Relaxed structures: NaSbO3/BiGa0.25Sc0.75O3 on SrTiO3(001)

Each layer is strained to the substrate's lattice, and an alloy is one ordered cell. In a superlattice, the layers' middles were held while the interfaces relaxed.

A superlattice of the two layers (Bi11Ga3Na13O72Sb13Sc8), relaxed in r2SCAN:
120
Lattice="5.524 0 0 0 5.524 0 0.0415 -0.0327 47.2071" pbc="T T T"
O 3.887 1.252 0.468
O 4.331 3.965 0.453
O 0.484 0.157 1.929
Bi 5.447 2.492 1.972
O 2.274 2.902 1.962
Bi 2.806 5.346 1.969
O 3.851 1.103 3.591
O 4.477 3.839 3.657
Sc 5.514 -0.001 4.06
Sc 2.79 2.774 4.076
O 1.05 1.722 4.476
O 1.743 4.498 4.481
Bi 2.7 0.182 6.13
O 3.339 2.628 6.115
Bi 0.047 2.972 6.135
O 4.957 5.374 6.159
O 1.636 4.438 7.717
O 1.041 1.614 7.758
Sc 2.777 2.75 8.144
Ga 0.015 5.512 8.144
O 4.513 3.886 8.531
O 3.918 1.062 8.572
O 0.596 0.132 10.126
Bi 5.504 2.531 10.129
O 2.211 2.876 10.168
Bi 2.846 5.315 10.159
O 3.81 1.021 11.779
O 4.514 3.794 11.768
Sc 2.785 2.744 12.217
Sc 0.023 5.506 12.217
O 1.056 1.695 12.665
O 1.759 4.468 12.655
Bi 2.724 0.174 14.274
O 3.359 2.612 14.265
Bi 0.066 2.957 14.304
O 4.973 5.356 14.307
O 1.033 1.613 15.914
O 1.641 4.431 15.851
Sc 2.804 2.757 16.286
Ga 5.537 5.491 16.263
O 3.901 1.036 16.69
O 4.502 3.893 16.664
O 0.59 0.145 18.24
Bi 0.054 2.456 18.306
O 2.255 2.836 18.296
Bi 2.86 5.336 18.251
O 3.84 1.011 19.827
O 4.554 3.724 20.105
Sc 0.04 5.506 20.347
Sc 2.793 2.713 20.362
O 1.02 1.704 20.558
O 1.618 4.325 20.83
Bi 0.156 3.041 22.099
Na 2.752 0.129 22.328
O 3.226 2.541 22.435
O 5.081 5.399 22.443
O 1.603 4.264 23.938
O 1.225 1.519 23.981
Sb 2.835 2.699 24.334
Sb 5.537 5.492 24.339
O 4.394 3.894 24.701
O 3.985 1.14 24.762
O 0.557 0.064 26.23
O 2.3 2.852 26.228
Na 5.529 2.535 26.256
Na 2.85 5.283 26.264
O 3.978 1.142 27.792
O 4.396 3.906 27.786
Sb 2.805 2.723 28.133
Sb 0.045 5.485 28.135
O 1.211 1.547 28.475
O 1.638 4.308 28.483
Na 2.762 0.152 30.044
O 3.299 2.607 30.035
Na 0.087 2.914 30.042
O 5.072 5.369 30.035
O 1.209 1.552 31.594
O 1.636 4.314 31.594
Sb 2.803 2.729 31.939
Sb 0.041 5.491 31.939
O 3.971 1.144 32.285
O 4.398 3.906 32.285
O 0.532 0.085 33.848
Na 5.521 2.542 33.848
O 2.312 2.847 33.848
Na 2.848 5.304 33.848
O 3.971 1.144 35.411
O 4.398 3.906 35.411
Sb 2.803 2.729 35.756
Sb 0.041 5.491 35.756
O 1.209 1.552 36.101
O 1.636 4.314 36.101
Na 2.759 0.154 37.665
O 3.294 2.612 37.665
Na 0.086 2.916 37.665
O 5.074 5.374 37.665
O 1.207 1.546 39.236
O 1.637 4.31 39.233
Sb 2.803 2.723 39.576
Sb 0.042 5.484 39.588
O 3.968 1.136 39.922
O 4.4 3.896 39.922
O 0.523 0.07 41.508
Na 5.522 2.527 41.494
O 2.313 2.838 41.483
Na 2.847 5.297 41.494
O 3.968 1.126 43.065
O 4.405 3.881 43.067
Sb 2.808 2.713 43.387
Sb 0.044 5.476 43.44
O 1.225 1.539 43.756
O 1.651 4.289 43.758
Na 2.829 0.137 45.252
O 3.296 2.575 45.312
Na 0.053 2.92 45.262
O 5.118 5.352 45.333
O 1.09 1.737 47.003
O 1.803 4.484 46.993
Ga 0.143 -0.03 47.133
Sb 2.75 2.774 47.172
